Relaxed structures from a DFT study of CCHCHCC adsorbed on Al/Ni-terminated NiAl(110) precovered with 8.5 O per nm²

They can include metastable forms and reference structures, such as a clean host or a free molecule. Learned potentials proposed many of the starting structures, and made any amorphous part.

A slab (Al32Ni32O8), relaxed in rev-vdW-DF2 with the first 32 atoms held:
72
Lattice="9.9787 0 0 -3.3262 9.408 0 0 0 22.5" pbc="T T F"
Ni 0 0 6
Al 2.495 0 6
Ni 4.989 0 6
Al 7.484 0 6
Al -0.832 2.352 6
Ni 1.663 2.352 6
Al 4.158 2.352 6
Ni 6.652 2.352 6
Ni -1.663 4.704 6
Al 0.832 4.704 6
Ni 3.326 4.704 6
Al 5.821 4.704 6
Al -2.495 7.056 6
Ni 0 7.056 6
Al 2.495 7.056 6
Ni 4.989 7.056 6
Al 0.832 1.176 8.037
Ni 3.326 1.176 8.037
Al 5.821 1.176 8.037
Ni 8.316 1.176 8.037
Ni 0 3.528 8.037
Al 2.495 3.528 8.037
Ni 4.989 3.528 8.037
Al 7.484 3.528 8.037
Al -0.832 5.88 8.037
Ni 1.663 5.88 8.037
Al 4.158 5.88 8.037
Ni 6.653 5.88 8.037
Ni -1.663 8.232 8.037
Al 0.832 8.232 8.037
Ni 3.326 8.232 8.037
Al 5.821 8.232 8.037
Al 2.463 0.022 10.018
Al 7.453 0.022 10.018
Al 4.126 2.375 10.019
Al 9.115 2.375 10.019
Al 0.8 4.726 10.018
Al 5.789 4.727 10.018
Al 2.463 7.079 10.019
Al 7.452 7.079 10.019
Ni 4.961 0.021 10.091
Ni 9.95 0.021 10.091
Ni 1.634 2.372 10.091
Ni 6.623 2.372 10.09
Ni 3.297 4.725 10.091
Ni 8.287 4.725 10.091
Ni -0.029 7.076 10.09
Ni 4.96 7.076 10.09
Ni 3.152 1.298 11.879
Ni 8.141 1.299 11.879
Ni -0.174 3.651 11.879
Ni 4.816 3.652 11.879
Ni 1.489 6.003 11.879
Ni 6.478 6.003 11.879
Ni -1.837 8.355 11.879
Ni 3.153 8.356 11.879
Al 0.726 1.25 12.449
Al 5.715 1.251 12.45
Al 2.39 3.603 12.45
Al 7.379 3.603 12.449
Al -0.937 5.955 12.45
Al 4.052 5.955 12.449
Al 0.727 8.306 12.45
Al 5.716 8.307 12.45
O 4.314 0.477 13.228
O 9.303 0.478 13.228
O 0.989 2.829 13.227
O 5.977 2.83 13.228
O 2.651 5.182 13.228
O 7.641 5.181 13.228
O -0.675 7.534 13.228
O 4.315 7.534 13.228

A slab (Al32Ni32O8), relaxed in rev-vdW-DF2 with the first 32 atoms held:
72
Lattice="9.9787 0 0 -3.3262 9.408 0 0 0 22.5" pbc="T T F"
Ni 0 0 6
Al 2.495 0 6
Ni 4.989 0 6
Al 7.484 0 6
Al -0.832 2.352 6
Ni 1.663 2.352 6
Al 4.158 2.352 6
Ni 6.652 2.352 6
Ni -1.663 4.704 6
Al 0.832 4.704 6
Ni 3.326 4.704 6
Al 5.821 4.704 6
Al -2.495 7.056 6
Ni 0 7.056 6
Al 2.495 7.056 6
Ni 4.989 7.056 6
Al 0.832 1.176 8.037
Ni 3.326 1.176 8.037
Al 5.821 1.176 8.037
Ni 8.316 1.176 8.037
Ni 0 3.528 8.037
Al 2.495 3.528 8.037
Ni 4.989 3.528 8.037
Al 7.484 3.528 8.037
Al -0.832 5.88 8.037
Ni 1.663 5.88 8.037
Al 4.158 5.88 8.037
Ni 6.653 5.88 8.037
Ni -1.663 8.232 8.037
Al 0.832 8.232 8.037
Ni 3.326 8.232 8.037
Al 5.821 8.232 8.037
Al 7.447 0.003 10.048
Al 4.133 2.344 9.999
Al 9.116 2.38 10.03
Al 5.82 4.697 9.968
Ni 4.957 7.046 10.037
Al -2.491 7.089 10.018
Al 2.493 7.056 9.998
Al 2.459 0.021 10.057
Ni 6.624 2.345 10.089
Ni 1.648 2.403 10.117
Ni -1.653 4.718 10.125
Al 0.816 4.734 10.066
Ni 3.303 4.72 10.054
Ni 0.009 7.089 10.129
Ni 1.65 9.382 10.119
Ni 9.922 0.034 10.156
Ni 4.905 3.559 11.793
Ni 6.558 5.936 11.772
Ni 8.322 1.178 11.933
Ni 3.249 1.3 11.903
Ni -0.118 3.586 11.929
Ni 1.624 6.031 11.905
Ni 3.2 8.218 11.903
Ni -1.887 8.359 11.989
Al 5.709 8.252 12.236
Al 0.756 1.224 12.263
Al 5.784 1.242 12.354
Al 2.436 3.59 12.416
Al -0.939 5.958 12.375
Al 0.763 8.282 12.49
Al 4.343 5.795 13.031
Al 7.156 3.743 13.078
O 4.441 0.46 13.233
O 1.149 2.657 13.241
O 7.098 2.003 13.305
O -1.286 4.515 13.348
O 2.738 5.135 13.271
O -0.642 7.487 13.253
O 4.456 7.528 13.31
O 5.714 4.728 13.46

A slab (Al32Ni32O8), relaxed in rev-vdW-DF2 with the first 32 atoms held:
72
Lattice="9.9787 0 0 -3.3262 9.408 0 0 0 22.5" pbc="T T F"
Ni 0 0 6
Al 2.495 0 6
Ni 4.989 0 6
Al 7.484 0 6
Al -0.832 2.352 6
Ni 1.663 2.352 6
Al 4.158 2.352 6
Ni 6.652 2.352 6
Ni -1.663 4.704 6
Al 0.832 4.704 6
Ni 3.326 4.704 6
Al 5.821 4.704 6
Al -2.495 7.056 6
Ni 0 7.056 6
Al 2.495 7.056 6
Ni 4.989 7.056 6
Al 0.832 1.176 8.037
Ni 3.326 1.176 8.037
Al 5.821 1.176 8.037
Ni 8.316 1.176 8.037
Ni 0 3.528 8.037
Al 2.495 3.528 8.037
Ni 4.989 3.528 8.037
Al 7.484 3.528 8.037
Al -0.832 5.88 8.037
Ni 1.663 5.88 8.037
Al 4.158 5.88 8.037
Ni 6.653 5.88 8.037
Ni -1.663 8.232 8.037
Al 0.832 8.232 8.037
Ni 3.326 8.232 8.037
Al 5.821 8.232 8.037
Al 2.479 0.018 10.047
Al 7.485 -0.001 10.044
Al 4.132 2.346 9.994
Al 9.138 2.361 10.025
Al 5.81 4.696 9.965
Al -2.488 7.078 10.008
Al 2.499 7.052 10.019
Ni 9.943 0.035 10.144
Ni 6.622 2.349 10.067
Al 0.824 4.716 10.07
Ni 3.294 4.725 10.081
Ni 8.32 4.66 10.094
Ni 4.987 7.054 10.081
Ni 1.71 9.403 10.085
Ni 1.649 2.362 10.164
Ni 0.003 7.088 10.167
Ni 4.925 3.527 11.796
Ni 6.614 5.897 11.765
Ni 8.319 1.205 11.897
Ni 3.309 1.26 11.902
Ni -0.085 3.533 11.938
Ni 3.28 8.226 11.904
Ni 1.59 6.024 11.964
Ni -1.579 8.14 11.963
Al -0.875 5.874 12.248
Al 0.827 8.276 12.285
Al 0.809 1.138 12.401
Al 5.811 1.225 12.359
Al 2.478 3.561 12.433
Al 5.82 8.238 12.368
Al 4.364 5.759 13.008
Al 7.212 3.757 13.077
O 4.502 0.358 13.228
O 7.13 2.014 13.284
O 1.197 2.635 13.257
O 2.76 5.111 13.287
O 4.491 7.486 13.3
O -2.816 9.011 13.264
O -1.225 4.524 13.366
O 5.755 4.72 13.449

A slab (Al32C5H2Ni32O8), relaxed in rev-vdW-DF2 with the first 32 atoms held:
79
Lattice="9.9787 0 0 -3.3262 9.408 0 0 0 22.5" pbc="T T F"
Ni 0 0 6
Al 2.495 0 6
Ni 4.989 0 6
Al 7.484 0 6
Al -0.832 2.352 6
Ni 1.663 2.352 6
Al 4.158 2.352 6
Ni 6.652 2.352 6
Ni -1.663 4.704 6
Al 0.832 4.704 6
Ni 3.326 4.704 6
Al 5.821 4.704 6
Al -2.495 7.056 6
Ni 0 7.056 6
Al 2.495 7.056 6
Ni 4.989 7.056 6
Al 0.832 1.176 8.037
Ni 3.326 1.176 8.037
Al 5.821 1.176 8.037
Ni 8.316 1.176 8.037
Ni 0 3.528 8.037
Al 2.495 3.528 8.037
Ni 4.989 3.528 8.037
Al 7.484 3.528 8.037
Al -0.832 5.88 8.037
Ni 1.663 5.88 8.037
Al 4.158 5.88 8.037
Ni 6.653 5.88 8.037
Ni -1.663 8.232 8.037
Al 0.832 8.232 8.037
Ni 3.326 8.232 8.037
Al 5.821 8.232 8.037
Al 2.471 0.019 10.006
Al 4.17 2.343 10.002
Al 9.145 2.35 10.033
Al 0.863 4.75 9.997
Al 5.846 4.689 10.006
Al 2.466 7.016 10.012
Al 7.47 7.066 10.002
Al 4.154 9.404 10.03
Ni 1.703 2.379 10.146
Ni 3.335 4.717 10.082
Ni -1.653 4.752 10.146
Ni 4.982 6.998 10.144
Ni 0.008 7.069 10.082
Ni 1.609 9.383 10.143
Ni 9.971 0.002 10.162
Ni 6.655 2.347 10.162
Ni 5.018 3.503 11.831
Ni 0.051 3.604 11.844
Ni 3.281 8.172 11.847
Ni -1.699 8.253 11.83
Ni 3.312 1.195 11.88
Ni 8.308 1.169 11.93
Ni 6.671 5.875 11.88
Ni 1.59 5.781 12.164
Al 0.785 1.22 12.42
Al 5.848 1.181 12.39
Al 7.537 3.501 12.42
Al 5.813 8.262 12.39
Al 4.18 5.959 12.544
Al 0.895 8.281 12.544
Al 2.403 3.48 12.698
Al -0.85 5.781 12.697
O 3.895 4.314 13.168
O -0.561 7.465 13.168
O 9.554 0.297 13.317
O 4.511 0.448 13.275
O 2.148 1.867 13.34
O 7.07 2.054 13.318
O 7.694 5.002 13.34
O 5.568 6.758 13.275
C 2.624 7.242 13.332
C 0.667 4.475 13.367
C 2.103 6.508 14.25
C 0.789 4.65 14.767
C 1.549 5.724 15.236
H 0.298 3.957 15.462
H 1.704 5.944 16.293

A slab (Al32C5H2Ni32O8), relaxed in rev-vdW-DF2 with the first 32 atoms held:
79
Lattice="9.9787 0 0 -3.3262 9.408 0 0 0 22.5" pbc="T T F"
Ni 0 0 6
Al 2.495 0 6
Ni 4.989 0 6
Al 7.484 0 6
Al -0.832 2.352 6
Ni 1.663 2.352 6
Al 4.158 2.352 6
Ni 6.652 2.352 6
Ni -1.663 4.704 6
Al 0.832 4.704 6
Ni 3.326 4.704 6
Al 5.821 4.704 6
Al -2.495 7.056 6
Ni 0 7.056 6
Al 2.495 7.056 6
Ni 4.989 7.056 6
Al 0.832 1.176 8.037
Ni 3.326 1.176 8.037
Al 5.821 1.176 8.037
Ni 8.316 1.176 8.037
Ni 0 3.528 8.037
Al 2.495 3.528 8.037
Ni 4.989 3.528 8.037
Al 7.484 3.528 8.037
Al -0.832 5.88 8.037
Ni 1.663 5.88 8.037
Al 4.158 5.88 8.037
Ni 6.653 5.88 8.037
Ni -1.663 8.232 8.037
Al 0.832 8.232 8.037
Ni 3.326 8.232 8.037
Al 5.821 8.232 8.037
Al 2.474 0.018 9.997
Al 7.469 0.028 10.005
Al 4.141 2.359 10.015
Al 9.119 2.37 10.006
Al 0.84 4.736 10.003
Al 5.814 4.712 10.017
Al 2.463 7.024 10.044
Al 7.468 7.068 9.996
Ni 0.005 0.003 10.112
Ni 3.338 4.706 10.131
Ni 8.288 4.765 10.142
Ni 4.963 7.044 10.135
Ni 0.014 7.069 10.093
Ni 1.593 9.405 10.119
Ni 1.655 2.373 10.152
Ni 6.621 2.373 10.15
Ni -1.78 8.311 11.822
Ni 3.238 1.22 11.871
Ni 8.238 1.251 11.891
Ni -0.045 3.593 11.875
Ni 4.948 3.553 11.865
Ni 6.609 5.939 11.871
Ni 3.295 8.291 11.858
Ni 1.48 5.758 12.145
Al 0.713 1.234 12.435
Al 5.827 1.171 12.432
Al 5.764 8.326 12.402
Al 7.516 3.539 12.486
Al 4.117 6.001 12.536
Al 0.826 8.278 12.462
Al 2.339 3.493 12.734
Al -0.894 5.855 12.654
O 4.429 0.436 13.215
O 6.172 2.692 13.249
O 3.768 4.4 13.208
C 2.543 7.263 13.247
O -0.64 7.533 13.156
O 9.372 0.42 13.309
O 7.654 5.099 13.307
O 5.499 6.817 13.272
O 2.076 1.875 13.358
C 0.582 4.481 13.384
C 2.008 6.549 14.177
C 0.726 4.69 14.774
C 1.469 5.797 15.195
H 0.272 4.002 15.497
H 1.631 6.059 16.242

A slab (Al32C5H2Ni32O8), relaxed in rev-vdW-DF2 with the first 32 atoms held:
79
Lattice="9.9787 0 0 -3.3262 9.408 0 0 0 22.5" pbc="T T F"
Ni 0 0 6
Al 2.495 0 6
Ni 4.989 0 6
Al 7.484 0 6
Al -0.832 2.352 6
Ni 1.663 2.352 6
Al 4.158 2.352 6
Ni 6.652 2.352 6
Ni -1.663 4.704 6
Al 0.832 4.704 6
Ni 3.326 4.704 6
Al 5.821 4.704 6
Al -2.495 7.056 6
Ni 0 7.056 6
Al 2.495 7.056 6
Ni 4.989 7.056 6
Al 0.832 1.176 8.037
Ni 3.326 1.176 8.037
Al 5.821 1.176 8.037
Ni 8.316 1.176 8.037
Ni 0 3.528 8.037
Al 2.495 3.528 8.037
Ni 4.989 3.528 8.037
Al 7.484 3.528 8.037
Al -0.832 5.88 8.037
Ni 1.663 5.88 8.037
Al 4.158 5.88 8.037
Ni 6.653 5.88 8.037
Ni -1.663 8.232 8.037
Al 0.832 8.232 8.037
Ni 3.326 8.232 8.037
Al 5.821 8.232 8.037
Al 2.518 0.016 10.033
Al 7.504 0.014 9.995
Al -0.814 2.346 9.998
Al 4.185 2.338 10.014
Al 0.854 4.702 10.018
Al 5.827 4.712 10.038
Al 2.449 6.982 10.047
Al 7.453 7.07 10.011
Ni 6.638 2.36 10.075
Ni -1.656 4.761 10.129
Ni 4.957 7.023 10.067
Ni -0.023 7.066 10.107
Ni -3.268 9.399 10.091
Ni 1.644 9.364 10.116
Ni 1.708 2.36 10.159
Ni 3.356 4.675 10.159
Ni 8.36 1.178 11.831
Ni 3.388 8.174 11.805
Ni 3.453 1.167 11.895
Ni -0.035 3.523 11.942
Ni 5.076 3.461 11.889
Ni 6.789 5.843 11.927
Ni -1.691 8.247 11.853
Al 7.538 3.499 12.202
Ni 1.522 5.648 12.155
Al 0.799 1.222 12.443
Al -0.874 5.875 12.385
Al 4.257 5.923 12.454
Al 0.978 8.308 12.508
Al 2.453 3.513 12.579
O -0.434 7.432 13.143
O 2.225 1.915 13.244
O 3.882 4.345 13.185
C 2.641 7.129 13.177
Al 5.568 8.438 13.191
O 4.671 0.421 13.346
Al 6.277 1.085 13.299
O 5.642 6.68 13.297
O -2.805 9.098 13.278
O 6.385 2.827 13.376
C 0.473 4.502 13.407
O 7.76 0.264 13.77
C 2.08 6.441 14.116
C 0.621 4.744 14.781
C 1.488 5.776 15.162
H 0.075 4.15 15.524
H 1.677 6.059 16.199

A slab (Al32Ni32O8), relaxed in rev-vdW-DF2 with the first 32 atoms held:
72
Lattice="9.9787 0 0 -3.3262 9.408 0 0 0 22.5" pbc="T T F"
Ni 0 0 6
Al 2.495 0 6
Ni 4.989 0 6
Al 7.484 0 6
Al -0.832 2.352 6
Ni 1.663 2.352 6
Al 4.158 2.352 6
Ni 6.652 2.352 6
Ni -1.663 4.704 6
Al 0.832 4.704 6
Ni 3.326 4.704 6
Al 5.821 4.704 6
Al -2.495 7.056 6
Ni 0 7.056 6
Al 2.495 7.056 6
Ni 4.989 7.056 6
Al 0.832 1.176 8.037
Ni 3.326 1.176 8.037
Al 5.821 1.176 8.037
Ni 8.316 1.176 8.037
Ni 0 3.528 8.037
Al 2.495 3.528 8.037
Ni 4.989 3.528 8.037
Al 7.484 3.528 8.037
Al -0.832 5.88 8.037
Ni 1.663 5.88 8.037
Al 4.158 5.88 8.037
Ni 6.653 5.88 8.037
Ni -1.663 8.232 8.037
Al 0.832 8.232 8.037
Ni 3.326 8.232 8.037
Al 5.821 8.232 8.037
Al 2.478 0.011 10.017
Al 7.46 0.011 10.036
Al 4.148 2.352 10.043
Al 9.128 2.371 10.037
Al 0.84 4.72 9.973
Al 5.817 4.712 10.043
Al 2.482 7.043 9.973
Al 7.468 7.068 10.017
Ni 4.926 0.013 10.105
Ni 1.668 2.351 10.111
Ni 6.633 2.365 10.145
Ni 3.347 4.688 10.113
Ni 8.283 4.76 10.105
Ni -0.01 7.062 10.055
Ni 4.993 7.051 10.109
Ni -3.32 9.405 10.108
Ni 0.037 3.655 11.822
Ni 3.22 8.155 11.823
Ni 3.265 1.179 11.911
Ni 8.245 1.224 11.912
Ni 4.947 3.557 11.903
Ni 1.625 5.907 11.863
Ni 6.628 5.936 11.91
Ni -1.75 8.292 11.857
Al 5.83 1.124 12.437
Al 0.743 1.24 12.381
Al 7.536 3.535 12.435
Al 5.736 8.293 12.38
Al 2.338 3.633 12.629
Al -0.741 5.838 12.585
Al 4.006 5.989 12.625
Al 0.901 8.16 12.582
O 6.204 2.669 13.212
O -0.63 7.502 13.202
O 4.484 0.349 13.278
O 9.434 0.384 13.268
O 2.04 2.019 13.289
O 3.787 4.377 13.308
O 7.815 5.063 13.276
O 5.423 6.812 13.289
